Relaxed structures from a DFT study of gaseous GeF; name: fluorogermylidyne radical

They can include metastable forms and fragments. An ion may have rearranged or come apart. Learned potentials proposed many of the starting structures.

The neutral form of GeF (1 F and 1 Ge atoms, doublet), relaxed in ωB97X-D3(BJ):
2
pbc="F F F"
Ge 0.112 -0.399 -0.776
F -0.112 0.399 0.776

The cation of GeF (1 F and 1 Ge atoms, charge +1, singlet), relaxed in ωB97X-D3(BJ):
2
pbc="F F F"
Ge 0.095 -0.366 -0.749
F -0.095 0.366 0.749

The anion of GeF (1 F and 1 Ge atoms, charge -1, triplet), relaxed in ωB97X-D3(BJ):
2
pbc="F F F"
Ge 0.129 -0.427 -0.813
F -0.129 0.427 0.813
